Relaxed structures from a DFT study of interstitial H in amorphous In-Ga oxide (In:Ga = 3:1)

They can include metastable forms and reference structures, such as a clean host or a free molecule. Learned potentials proposed many of the starting structures, and made any amorphous part.

A periodic cell (Ga18HIn54O108, charge +1), relaxed in r2SCAN:
181
Lattice="13.3473 0 0 0 13.3473 0 0 0 13.3473" pbc="T T T"
In 10.169 4.411 0.001
In 8.533 12.157 0.123
O 10.268 0.223 0.334
O 3.658 4.88 0.3
In 7.964 7.05 0.306
Ga 5.551 5.167 0.512
O 7.322 0.593 0.603
O 1.873 1.617 0.772
In 3.788 2.723 0.817
O 4.365 0.667 0.89
O 5.823 3.393 0.929
In 10.385 9.779 0.889
In 0.21 10.838 0.972
In 1.895 5.814 1.164
In 3.047 9.105 1.244
O 6.955 11.119 1.183
O 9.451 5.997 1.261
O 0.019 6.838 1.349
O 11.567 3.861 1.438
In 0.081 2.505 1.524
O 6.335 6.457 1.564
O 8.905 8.581 1.768
In 2.582 13.252 1.801
In 7.447 2.337 1.903
O 9.553 11.551 1.912
O 5.042 9.306 1.996
O 3.232 11.202 1.992
O 11.95 10.014 2.233
Ga 10.413 13.29 2.248
O 3.131 7.157 2.251
O 1.257 9.403 2.305
O 11.864 1.291 2.434
O 1.02 4.351 2.446
O 0.766 12.255 2.441
O 9.114 1.159 2.84
In 12.449 5.305 2.812
Ga 9.571 7.099 2.763
O 3.639 3.022 2.943
In 8.026 10.326 2.889
O 8.47 3.838 3.012
In 12.95 8.25 3.006
In 5.08 11.288 3.016
In 5.531 7.539 3.125
In 10.381 2.773 3.251
O 11.295 7.018 3.26
O 1.133 1.731 3.359
O 3.941 13.307 3.538
O 6.358 1.682 3.641
O 11.367 12.453 3.734
Ga 4.553 1.712 3.782
In 1.855 10.841 3.786
In 13.135 0.285 3.888
O 6.858 11.811 3.866
Ga 7.577 5.115 3.999
O 6.83 8.973 3.963
O 5.795 5.585 4.122
O 8.421 6.766 4.12
Ga 11.409 10.666 4.061
In 1.977 3.42 4.244
O 11.882 3.823 4.176
In 2.451 7.09 4.22
O 0.42 6.618 4.254
O 9.668 9.983 4.284
O 12.846 9.649 4.671
O 3.833 10.918 4.766
In 7.111 0.218 4.942
O 4.309 7.736 4.945
O 2.048 9.068 5.09
O 1.46 12.489 5.111
O 2.764 5.233 5.197
O 3.838 1.779 5.562
O 10.106 2.171 5.582
O 7.976 4.581 5.708
In 7.545 8.174 5.699
In 3.568 12.893 5.672
O 12.491 0.83 5.845
Ga 3.954 9.391 5.81
Ga 9.291 10.959 5.8
O 8.767 12.704 5.885
In 4.756 5.694 5.954
O 0.749 3.548 6.087
Ga 8.587 2.968 6.178
In 12.011 3.068 6.158
In 0.365 5.712 6.215
Ga 0.551 9.186 6.177
O 11.041 11.254 6.264
O 5.567 12.88 6.333
O 7.188 1.786 6.474
O 5.716 9.567 6.54
In 10.627 0.163 6.574
O 11.679 5.333 6.552
O 6.332 6.898 6.874
O 8.271 9.93 6.893
In 0.477 12.701 6.933
O 0.448 7.643 7.143
In 5.021 2.229 7.2
O 8.996 7.135 7.18
O 0.381 10.565 7.355
O 5.507 4.274 7.453
Ga 10.737 6.527 7.511
In 6.465 11.314 7.469
In 7.702 5.426 7.622
O 3.322 9.341 7.599
O 3.853 6.49 7.804
O 2.684 12.398 7.763
O 8.741 3.528 7.972
O 0.976 1.085 8.06
O 11.25 8.282 8.117
O 0.923 5.215 8.207
In 5.172 8.298 8.194
In 11.789 10.617 8.164
O 12.09 12.717 8.189
O 11.972 2.705 8.315
In 1.283 3.179 8.302
O 9.731 0.793 8.415
In 7.79 1.482 8.576
O 3.233 2.261 8.612
In 8.986 8.831 8.605
Ga 3.23 10.821 8.694
Ga 2.303 6.26 8.763
O 5.784 1.385 8.937
O 7.457 12.528 8.935
O 5.017 11.168 9.034
Ga 2.466 0.448 9.052
O 10.38 5.569 9.116
In 13.088 7.964 9.19
O 6.983 8.86 9.183
In 5.003 5.294 9.333
In 10.358 3.448 9.42
O 10.027 10.638 9.358
In 12.64 0.949 9.48
O 7.132 5.841 9.62
O 1.666 7.612 9.785
O 3 4.948 9.918
In 9.496 12.594 9.853
O 12.663 9.921 10.11
O 4.712 7.495 10.196
O 2.472 10.337 10.292
In 5.742 12.671 10.303
O 0.584 2.58 10.38
O 8.525 2.678 10.404
O 0.947 13.132 10.404
O 3.614 0.232 10.485
In 4.541 2.186 10.508
O 9.521 8.082 10.503
Ga 10.466 6.495 10.711
O 11.166 0.264 10.818
O 5.579 3.919 10.763
In 6.763 7.613 10.826
O 12.277 6.936 10.886
In 2.953 8.408 11.197
In 10.809 9.629 11.187
In 7.561 4.421 11.272
In 0.794 11.149 11.253
O 11.198 3.735 11.454
O 8.322 12.936 11.503
O 6.022 1.092 11.641
Ga 12.904 3.222 11.796
In 2.414 4.679 11.827
O 9.281 5.7 11.887
In 1.722 1.008 12.03
O 3.125 2.647 12.014
In 8.155 1.52 12.142
O 5.503 11.818 12.271
O 6.555 5.884 12.414
O 1.933 6.775 12.492
O 7.228 8.635 12.53
O 9.676 10.684 12.519
Ga 11.706 0.101 12.572
In 13.297 7.619 12.681
O 12.639 11.833 12.72
H 2.968 12.055 12.657
O 12.923 1.552 12.772
O 4.022 9.048 12.792
O 1.041 9.534 12.784
O 0.659 4.228 12.878
O 11.507 8.636 12.919
O 2.077 12.351 12.913
Ga 5.685 0.075 13.191
O 8.424 3.254 13.231
In 5.813 9.955 13.293

A periodic cell (Ga18HIn54O108, charge +1), relaxed in HSE06:
181
Lattice="13.3473 0 0 0 13.3473 0 0 0 13.3473" pbc="T T T"
In 8.574 12.164 0.123
O 10.315 0.197 0.341
O 3.645 4.86 0.311
In 7.924 7.04 0.315
Ga 5.543 5.149 0.522
O 7.331 0.593 0.599
O 1.873 1.608 0.808
In 3.781 2.712 0.847
O 4.382 0.67 0.893
In 10.372 9.759 0.873
O 5.81 3.384 0.963
In 0.201 10.833 0.982
In 1.886 5.833 1.149
O 7.025 11.073 1.125
O 9.409 5.988 1.248
O 0.022 6.849 1.338
In 3.06 9.102 1.271
O 11.557 3.872 1.422
In 0.076 2.502 1.541
O 6.287 6.476 1.551
O 8.909 8.572 1.764
In 2.616 13.206 1.753
In 7.433 2.312 1.927
O 9.576 11.541 1.912
O 5.056 9.309 2.014
O 3.244 11.177 2.013
O 11.949 9.99 2.202
Ga 10.436 13.292 2.243
O 3.095 7.165 2.254
O 1.256 9.414 2.313
O 11.871 1.302 2.441
O 1.009 4.372 2.421
O 0.795 12.259 2.43
Ga 9.568 7.087 2.749
O 9.138 1.172 2.805
In 12.44 5.299 2.798
In 8.03 10.333 2.873
O 3.628 2.993 2.972
O 8.448 3.82 3.024
In 12.959 8.238 3
In 5.556 7.55 3.145
In 5.06 11.259 3.061
In 10.374 2.778 3.242
O 11.301 7.011 3.211
O 1.067 1.802 3.397
O 3.909 13.286 3.543
O 6.345 1.634 3.649
O 11.411 12.438 3.7
Ga 4.539 1.677 3.801
In 1.855 10.848 3.79
O 6.848 11.823 3.803
In 13.149 0.29 3.886
Ga 7.59 5.112 4.019
O 6.863 8.968 3.972
Ga 11.399 10.654 3.996
O 5.818 5.614 4.136
O 8.441 6.756 4.123
In 1.955 3.469 4.221
O 11.834 3.852 4.175
In 2.443 7.093 4.223
O 0.42 6.612 4.264
O 9.667 10.009 4.279
O 12.8 9.623 4.659
O 3.816 10.904 4.784
O 4.295 7.744 4.935
In 7.082 0.184 4.966
O 2.022 9.07 5.089
O 1.458 12.485 5.115
O 2.791 5.236 5.169
O 3.885 1.713 5.598
O 10.102 2.176 5.599
O 7.97 4.568 5.724
In 7.549 8.174 5.712
In 3.573 12.873 5.691
O 12.477 0.822 5.834
Ga 3.942 9.38 5.827
Ga 9.298 10.966 5.803
O 8.777 12.71 5.837
In 4.759 5.708 5.949
In 12.003 3.07 6.145
O 0.728 3.576 6.076
Ga 8.579 2.956 6.197
In 0.337 5.728 6.232
Ga 0.514 9.187 6.162
O 11.018 11.287 6.31
O 5.58 12.792 6.323
O 7.183 1.772 6.485
In 10.62 0.167 6.578
O 11.673 5.343 6.572
O 5.709 9.549 6.554
O 6.34 6.894 6.868
O 8.273 9.93 6.891
In 0.469 12.712 6.924
O 0.423 7.654 7.148
In 5.021 2.254 7.218
O 8.996 7.139 7.195
O 0.352 10.574 7.329
O 5.483 4.284 7.437
Ga 10.737 6.541 7.528
In 6.46 11.279 7.505
In 7.707 5.435 7.621
O 3.325 9.334 7.609
O 3.87 6.49 7.818
O 2.683 12.392 7.77
O 8.726 3.533 7.984
O 0.984 1.089 8.05
O 11.251 8.287 8.132
O 0.983 5.207 8.183
In 5.175 8.288 8.198
In 11.789 10.652 8.179
O 12.116 12.737 8.195
O 11.92 2.685 8.298
In 1.293 3.176 8.282
O 9.693 0.742 8.406
In 7.783 1.475 8.584
O 3.227 2.271 8.627
In 8.993 8.84 8.61
Ga 3.224 10.814 8.699
Ga 2.319 6.274 8.784
O 5.788 1.408 8.929
O 5.01 11.134 9.049
O 7.427 12.507 8.973
Ga 2.466 0.45 9.056
O 10.385 5.574 9.124
In 13.094 7.998 9.195
O 6.993 8.835 9.177
In 5.005 5.272 9.323
In 10.351 3.465 9.421
O 10.029 10.648 9.365
In 12.65 0.965 9.472
O 7.11 5.837 9.615
O 1.665 7.628 9.788
In 9.492 12.592 9.869
O 3.023 4.99 9.955
O 12.665 9.947 10.11
O 4.707 7.522 10.2
O 0.554 2.606 10.344
O 2.461 10.335 10.296
In 5.712 12.647 10.307
O 3.66 0.213 10.442
O 8.524 2.681 10.402
O 0.98 13.166 10.418
In 4.547 2.167 10.518
O 9.54 8.092 10.495
O 5.589 3.897 10.739
Ga 10.473 6.505 10.713
O 11.195 0.254 10.806
In 6.744 7.604 10.816
O 12.282 6.963 10.882
In 2.957 8.414 11.206
In 10.819 9.625 11.18
In 7.561 4.422 11.262
In 0.808 11.166 11.262
O 11.194 3.739 11.451
O 8.366 12.96 11.526
O 6.027 1.072 11.636
Ga 12.903 3.242 11.779
In 2.43 4.669 11.839
O 9.284 5.694 11.87
O 3.12 2.623 12.019
In 1.697 1.027 12.062
In 8.126 1.533 12.134
O 5.492 11.816 12.279
O 6.551 5.851 12.423
O 1.933 6.787 12.495
O 7.191 8.601 12.523
O 9.714 10.694 12.512
Ga 11.729 0.11 12.558
H 3.027 12.116 12.591
In 13.301 7.637 12.679
O 12.71 11.878 12.73
O 12.939 1.574 12.762
O 0.67 4.238 12.845
O 4.004 9.071 12.812
O 1.017 9.557 12.786
O 11.51 8.641 12.908
O 2.149 12.389 12.896
Ga 5.7 0.068 13.192
O 8.414 3.255 13.21
In 10.148 4.409 13.339
In 5.811 9.954 13.289

A periodic cell (Ga18HIn54O108, charge +1), relaxed in r2SCAN:
181
Lattice="13.3473 0 0 0 13.3473 0 0 0 13.3473" pbc="T T T"
In 10.209 4.489 0.027
In 5.809 9.867 0.047
In 8.334 12.126 0.081
O 10.288 0.233 0.159
O 3.652 4.886 0.313
In 8.012 6.995 0.302
O 7.387 0.655 0.421
Ga 5.52 5.176 0.535
O 4.392 0.629 0.808
O 1.88 1.594 0.801
In 3.775 2.695 0.768
O 5.836 3.387 0.848
In 10.474 9.871 0.894
In 0.248 10.938 0.913
In 1.888 5.815 1.171
O 9.472 6.002 1.332
In 3.047 9.07 1.272
O 6.902 11.077 1.319
O 0.009 6.857 1.363
In 0.095 2.524 1.538
O 11.578 3.892 1.463
O 6.346 6.47 1.549
In 2.595 13.098 1.574
In 7.461 2.337 1.794
O 8.964 8.629 1.751
O 9.545 11.6 1.768
O 5.045 9.246 2.036
O 3.28 11.137 1.978
Ga 10.42 13.319 2.139
O 3.117 7.141 2.276
O 1.255 9.436 2.279
O 11.989 10.063 2.265
O 11.84 1.287 2.389
O 1.023 4.394 2.47
O 0.782 12.26 2.509
O 9.113 1.169 2.736
In 12.456 5.338 2.838
Ga 9.601 7.169 2.786
O 3.635 3.027 2.881
In 8.071 10.318 2.922
O 8.446 3.822 2.999
In 12.974 8.291 3.01
In 5.123 11.29 3.01
In 10.37 2.789 3.209
In 5.576 7.525 3.163
O 11.319 7.069 3.295
O 0.998 1.86 3.435
O 3.919 13.281 3.449
O 6.349 1.645 3.527
Ga 4.538 1.679 3.67
O 11.322 12.487 3.704
In 1.862 10.858 3.785
In 13.125 0.292 3.865
O 6.892 11.781 3.937
Ga 7.619 5.126 4.001
O 6.861 8.973 3.995
O 5.83 5.59 4.138
O 8.437 6.793 4.12
Ga 11.45 10.712 4.072
O 11.819 3.875 4.183
In 2.46 7.099 4.246
In 2.017 3.444 4.257
O 0.427 6.651 4.287
O 9.705 10.015 4.278
O 12.892 9.702 4.683
O 3.854 10.925 4.756
In 7.137 0.261 4.881
O 4.322 7.745 4.971
O 2.074 9.091 5.115
O 1.449 12.511 5.138
O 2.789 5.234 5.205
O 3.824 1.811 5.46
O 10.099 2.191 5.553
In 3.554 12.922 5.585
O 8.04 4.636 5.721
In 7.566 8.187 5.739
Ga 3.971 9.414 5.829
Ga 9.307 10.965 5.808
O 12.476 0.831 5.851
O 8.763 12.707 5.859
In 4.768 5.719 5.964
In 11.994 3.104 6.128
O 0.724 3.587 6.136
Ga 8.601 3.004 6.183
In 0.341 5.756 6.246
Ga 0.576 9.236 6.194
O 11.061 11.271 6.264
O 5.553 12.961 6.259
O 7.201 1.823 6.422
In 10.589 0.2 6.527
O 11.656 5.372 6.578
O 5.74 9.583 6.561
O 6.333 6.923 6.901
O 8.301 9.948 6.929
In 0.4 12.721 6.926
In 5.049 2.254 7.076
O 8.979 7.17 7.23
O 0.443 7.695 7.154
O 5.537 4.285 7.417
O 0.385 10.627 7.367
In 6.44 11.393 7.361
Ga 10.718 6.567 7.537
O 3.376 9.413 7.64
In 7.689 5.449 7.65
O 2.776 12.442 7.704
O 3.865 6.484 7.826
O 8.714 3.554 7.992
O 11.251 8.318 8.132
O 0.89 1.018 8.165
In 5.18 8.301 8.231
In 11.795 10.601 8.172
O 11.968 12.736 8.245
O 9.701 0.921 8.336
O 11.987 2.775 8.306
In 1.134 3.214 8.337
O 0.881 5.281 8.253
O 3.198 2.353 8.444
In 7.734 1.57 8.604
In 8.978 8.867 8.674
Ga 3.322 10.909 8.733
Ga 2.582 0.604 8.78
O 5.709 1.412 8.841
Ga 2.32 6.262 8.794
O 7.57 12.54 8.773
O 5.111 11.275 9.053
O 10.36 5.619 9.154
In 13.092 7.935 9.205
In 4.994 5.197 9.331
O 6.985 8.809 9.273
In 10.344 3.502 9.419
O 10.073 10.676 9.441
In 12.515 0.992 9.505
O 7.105 5.742 9.666
In 9.55 12.666 9.694
O 1.682 7.637 9.786
O 2.985 4.924 9.923
O 12.725 9.911 10.094
O 4.679 7.481 10.223
O 2.525 10.39 10.298
O 0.505 2.567 10.393
O 8.579 2.625 10.443
In 6.202 12.471 10.386
O 3.011 0.348 10.506
In 4.432 2.076 10.485
O 9.599 8.172 10.551
O 5.54 3.798 10.754
Ga 10.447 6.545 10.76
O 10.875 0.607 10.886
O 12.281 6.921 10.909
In 6.704 7.495 10.863
O 0.083 13.054 10.975
In 2.927 8.419 11.227
In 10.935 9.713 11.236
In 0.859 11.12 11.311
O 5.814 0.879 11.439
In 7.497 4.236 11.38
O 8.331 12.899 11.39
O 11.166 3.745 11.48
Ga 12.87 3.21 11.845
In 2.4 4.664 11.842
O 9.251 5.755 11.94
O 3.08 2.65 12.024
In 1.602 0.935 12.056
In 9.041 1.42 12.173
O 5.907 11.716 12.346
O 6.554 5.833 12.418
H 8.528 9.658 12.37
Ga 11.869 13.316 12.395
O 1.917 6.753 12.498
O 7.273 8.613 12.529
O 9.235 10.364 12.485
In 13.269 7.603 12.7
O 1.011 9.473 12.733
O 4.035 8.994 12.822
O 12.039 11.449 12.809
O 12.857 1.579 12.859
O 0.634 4.228 12.902
O 11.418 8.585 12.932
Ga 5.727 0.123 13.088
O 1.576 12.282 13.094
O 8.556 3.195 13.202

A periodic cell (Ga18HIn54O108, charge +1), relaxed in HSE06:
181
Lattice="13.3473 0 0 0 13.3473 0 0 0 13.3473" pbc="T T T"
In 10.196 4.484 0.013
In 5.809 9.854 0.044
O 10.308 0.248 0.139
In 8.355 12.127 0.088
O 3.646 4.879 0.336
In 7.984 6.985 0.301
O 7.382 0.642 0.434
Ga 5.517 5.165 0.546
O 4.39 0.63 0.809
O 1.882 1.59 0.818
In 3.773 2.689 0.795
O 5.827 3.383 0.889
In 10.468 9.854 0.889
In 0.257 10.95 0.917
In 1.889 5.847 1.165
O 9.443 5.997 1.312
In 3.061 9.082 1.305
O 6.968 11.018 1.268
O 11.571 3.907 1.447
O 0.016 6.873 1.355
In 0.092 2.527 1.52
O 6.308 6.498 1.533
In 2.608 13.09 1.571
O 9.578 11.604 1.746
In 7.451 2.316 1.817
O 8.978 8.621 1.755
O 3.287 11.138 1.996
O 5.057 9.259 2.057
Ga 10.442 13.331 2.114
O 11.997 10.048 2.237
O 3.088 7.161 2.288
O 1.258 9.455 2.286
O 11.856 1.299 2.372
O 1.018 4.414 2.44
O 0.801 12.268 2.514
O 9.146 1.197 2.686
In 12.455 5.335 2.825
Ga 9.604 7.152 2.772
O 3.63 2.994 2.911
In 8.074 10.313 2.91
O 8.431 3.814 3.003
In 12.984 8.288 3.002
In 5.103 11.281 3.04
In 10.37 2.804 3.184
O 11.332 7.061 3.247
In 5.595 7.538 3.178
O 0.957 1.909 3.442
O 6.352 1.608 3.547
O 3.912 13.264 3.466
Ga 4.54 1.653 3.699
O 11.358 12.485 3.661
In 1.865 10.87 3.792
In 13.131 0.308 3.851
O 6.887 11.795 3.862
Ga 7.633 5.122 4.02
O 6.897 8.957 4.005
Ga 11.447 10.712 4.014
O 5.853 5.622 4.149
O 8.469 6.776 4.129
In 1.994 3.486 4.22
O 11.78 3.897 4.174
O 0.431 6.647 4.297
In 2.455 7.104 4.255
O 9.706 10.051 4.262
O 12.852 9.683 4.673
O 3.844 10.91 4.769
In 7.102 0.221 4.917
O 4.31 7.752 4.971
O 2.053 9.096 5.117
O 1.46 12.511 5.147
O 2.817 5.233 5.173
O 3.876 1.745 5.5
O 10.092 2.197 5.575
In 3.566 12.899 5.611
O 8.026 4.615 5.737
O 12.458 0.821 5.827
In 7.573 8.176 5.75
Ga 3.961 9.407 5.847
Ga 9.312 10.97 5.806
O 8.773 12.711 5.818
In 4.772 5.733 5.959
In 11.978 3.113 6.112
O 0.698 3.611 6.116
Ga 8.586 2.985 6.205
Ga 0.543 9.239 6.181
In 0.322 5.773 6.262
O 11.041 11.296 6.293
O 5.57 12.861 6.26
O 7.186 1.805 6.443
In 10.578 0.207 6.533
O 11.657 5.383 6.593
O 5.735 9.562 6.58
O 6.341 6.916 6.896
O 8.31 9.936 6.917
In 0.382 12.734 6.906
In 5.045 2.276 7.1
O 8.98 7.163 7.243
O 0.423 7.708 7.159
O 0.357 10.64 7.341
O 5.518 4.292 7.401
In 6.43 11.346 7.413
Ga 10.721 6.575 7.553
In 7.692 5.452 7.651
O 3.383 9.415 7.652
O 2.792 12.448 7.724
O 3.888 6.481 7.849
O 8.693 3.55 8.009
O 0.893 1.025 8.138
O 11.251 8.32 8.141
O 0.952 5.269 8.225
In 5.18 8.289 8.24
In 11.789 10.634 8.177
O 11.987 12.757 8.237
O 9.653 0.868 8.33
O 11.939 2.754 8.283
In 1.135 3.209 8.3
O 3.189 2.367 8.445
In 7.721 1.564 8.62
In 8.983 8.868 8.671
Ga 3.31 10.906 8.748
Ga 2.575 0.618 8.777
O 5.704 1.423 8.844
Ga 2.343 6.274 8.826
O 7.544 12.497 8.817
O 5.098 11.249 9.088
O 10.369 5.613 9.157
In 13.099 7.972 9.208
In 5.002 5.161 9.317
O 6.997 8.783 9.263
In 10.34 3.506 9.419
O 10.073 10.683 9.442
In 12.526 0.997 9.495
O 7.077 5.743 9.658
In 9.527 12.656 9.715
O 1.678 7.647 9.798
O 3.025 4.974 9.976
O 12.712 9.931 10.085
O 4.67 7.547 10.238
O 0.483 2.593 10.34
O 2.494 10.399 10.305
O 8.587 2.617 10.446
In 6.185 12.437 10.414
O 3.001 0.383 10.504
In 4.437 2.061 10.507
O 9.612 8.17 10.534
O 5.567 3.767 10.726
Ga 10.455 6.545 10.755
O 10.886 0.591 10.866
O 12.282 6.956 10.906
In 6.681 7.489 10.857
O 0.113 13.075 10.965
In 2.922 8.445 11.24
In 10.934 9.694 11.218
In 0.838 11.134 11.325
O 5.8 0.845 11.44
In 7.504 4.229 11.374
O 8.336 12.901 11.418
O 11.168 3.743 11.473
Ga 12.878 3.217 11.813
In 2.413 4.661 11.865
O 9.258 5.747 11.925
O 3.091 2.65 12.044
In 1.617 0.928 12.074
In 9.049 1.418 12.176
O 6.555 5.803 12.423
H 8.548 9.663 12.361
O 5.873 11.705 12.359
Ga 11.887 13.331 12.377
O 1.915 6.76 12.507
O 7.259 8.587 12.52
O 9.252 10.359 12.474
In 13.275 7.621 12.698
O 0.994 9.489 12.728
O 12.882 1.591 12.834
O 4.014 9.018 12.849
O 12.094 11.485 12.801
O 0.637 4.228 12.869
O 11.432 8.611 12.92
Ga 5.729 0.111 13.098
O 1.593 12.291 13.101
O 8.555 3.189 13.183

A periodic cell (Ga18HIn54O108, charge +1), relaxed in r2SCAN:
181
Lattice="13.3473 0 0 0 13.3473 0 0 0 13.3473" pbc="T T T"
In 10.177 4.416 0.001
In 8.487 12.187 0.181
O 10.274 0.169 0.333
O 3.651 4.85 0.285
In 7.981 7.014 0.308
Ga 5.529 5.161 0.508
O 7.3 0.61 0.583
O 4.332 0.629 0.781
O 1.87 1.626 0.825
In 3.775 2.699 0.817
O 5.818 3.383 0.906
In 0.257 10.941 0.858
In 10.423 9.744 0.97
In 1.91 5.82 1.158
In 3.07 9.089 1.247
O 6.94 11.114 1.225
O 9.46 5.978 1.29
O 0.027 6.853 1.345
O 11.571 3.876 1.448
In 0.088 2.543 1.54
O 6.336 6.447 1.553
In 2.569 13.131 1.63
O 8.9 8.563 1.772
In 7.436 2.342 1.897
O 9.571 11.513 1.876
O 5.072 9.294 2.01
O 3.265 11.159 1.966
O 1.261 9.441 2.236
O 12.003 10.079 2.233
Ga 10.437 13.297 2.245
O 3.142 7.152 2.256
O 11.858 1.301 2.424
O 1.031 4.402 2.459
O 0.76 12.255 2.482
O 9.111 1.152 2.814
In 12.455 5.338 2.821
Ga 9.579 7.092 2.784
O 3.643 3.027 2.935
In 8.029 10.309 2.914
O 8.46 3.827 3.021
In 12.99 8.292 2.981
In 5.093 11.315 3.007
In 5.553 7.532 3.135
In 10.382 2.778 3.246
O 11.316 7.077 3.233
O 1.037 1.845 3.412
O 3.92 13.289 3.476
O 6.339 1.656 3.609
Ga 4.528 1.683 3.749
O 11.347 12.48 3.75
In 1.85 10.847 3.767
In 13.152 0.297 3.879
O 6.876 11.803 3.884
Ga 7.586 5.115 4.01
O 6.859 8.951 3.99
O 5.808 5.586 4.124
O 8.442 6.759 4.144
Ga 11.439 10.691 4.065
O 11.837 3.883 4.187
In 2.46 7.085 4.225
In 1.992 3.458 4.253
O 0.422 6.646 4.264
O 9.693 9.995 4.28
O 12.883 9.68 4.659
O 3.847 10.919 4.749
In 7.129 0.233 4.93
O 4.324 7.733 4.944
O 2.064 9.073 5.061
O 1.475 12.503 5.107
O 2.794 5.238 5.198
O 3.832 1.765 5.539
O 10.108 2.179 5.558
In 3.571 12.892 5.644
O 7.979 4.599 5.723
In 7.558 8.181 5.745
O 12.497 0.848 5.834
Ga 3.984 9.393 5.791
Ga 9.312 10.953 5.809
O 8.769 12.694 5.887
In 4.77 5.698 5.962
In 12.018 3.082 6.145
O 0.745 3.593 6.101
Ga 8.603 2.987 6.176
In 0.337 5.744 6.231
Ga 0.582 9.208 6.168
O 11.062 11.256 6.261
O 5.575 12.895 6.312
In 10.634 0.174 6.542
O 7.199 1.805 6.452
O 5.748 9.562 6.54
O 11.657 5.364 6.578
O 6.332 6.899 6.896
O 8.303 9.95 6.943
In 0.49 12.727 6.922
O 0.45 7.674 7.142
In 5.009 2.224 7.178
O 8.987 7.169 7.227
O 0.41 10.596 7.335
In 6.495 11.337 7.432
O 5.505 4.263 7.45
Ga 10.728 6.562 7.539
In 7.709 5.442 7.642
O 3.333 9.335 7.566
O 3.863 6.481 7.819
O 2.702 12.41 7.753
O 0.987 1.106 8.047
O 8.756 3.554 7.972
O 11.258 8.314 8.129
O 0.914 5.246 8.22
In 5.18 8.313 8.209
In 11.826 10.636 8.161
O 12.092 12.742 8.174
O 11.957 2.731 8.297
In 1.288 3.207 8.31
O 9.717 0.827 8.362
In 7.782 1.523 8.563
O 3.233 2.264 8.622
In 9.017 8.87 8.686
Ga 3.245 10.822 8.656
Ga 2.313 6.262 8.782
O 5.782 1.403 8.911
O 7.464 12.544 8.942
O 5.047 11.125 8.981
Ga 2.47 0.45 9.056
O 10.367 5.623 9.161
In 13.101 7.967 9.193
O 7.006 8.825 9.235
In 4.99 5.258 9.331
In 10.37 3.492 9.423
O 10.096 10.691 9.428
In 12.654 0.979 9.453
O 7.114 5.824 9.639
O 1.674 7.618 9.792
In 9.508 12.652 9.795
O 2.985 4.925 9.925
O 12.761 9.946 10.068
O 4.681 7.498 10.196
O 2.531 10.336 10.268
In 5.718 12.638 10.258
O 0.548 2.611 10.36
O 8.529 2.691 10.394
O 0.979 13.148 10.378
O 3.662 0.183 10.452
In 4.537 2.16 10.511
O 9.647 8.21 10.577
O 11.159 0.332 10.775
O 5.565 3.905 10.791
Ga 10.473 6.57 10.753
O 12.299 6.95 10.911
In 6.686 7.584 10.861
In 2.922 8.423 11.223
In 10.989 9.78 11.24
In 7.555 4.417 11.283
In 0.898 11.176 11.264
O 11.182 3.732 11.475
O 6.071 1.06 11.582
O 8.467 12.916 11.552
Ga 12.877 3.167 11.808
In 2.372 4.613 11.826
O 9.271 5.753 11.915
O 3.09 2.578 12.006
In 1.682 0.919 12.111
In 8.18 1.513 12.119
O 5.68 11.779 12.231
O 6.54 5.905 12.409
H 8.588 9.714 12.38
Ga 11.676 0.042 12.515
O 1.918 6.712 12.485
O 7.295 8.666 12.524
O 9.32 10.384 12.535
O 12.271 11.576 12.565
In 13.308 7.619 12.687
O 1.081 9.482 12.708
O 12.901 1.477 12.759
O 4.078 8.942 12.809
O 0.635 4.142 12.918
O 11.515 8.682 12.943
Ga 5.685 0.059 13.123
O 1.607 12.32 13.06
O 8.424 3.262 13.205
In 5.803 9.95 13.319
